Relaxed crystal structures

LaOs3B2 (P6/mmm), relaxed in PBE:
{"group": "P6/mmm", "cell": {"a": 5.66, "c": 3.022}, "sites": [["La", "1a", 0, 0, 0], ["B", "2c", "1/3", "2/3", 0], ["Os", "3g", 0.5, 0, 0.5]]}
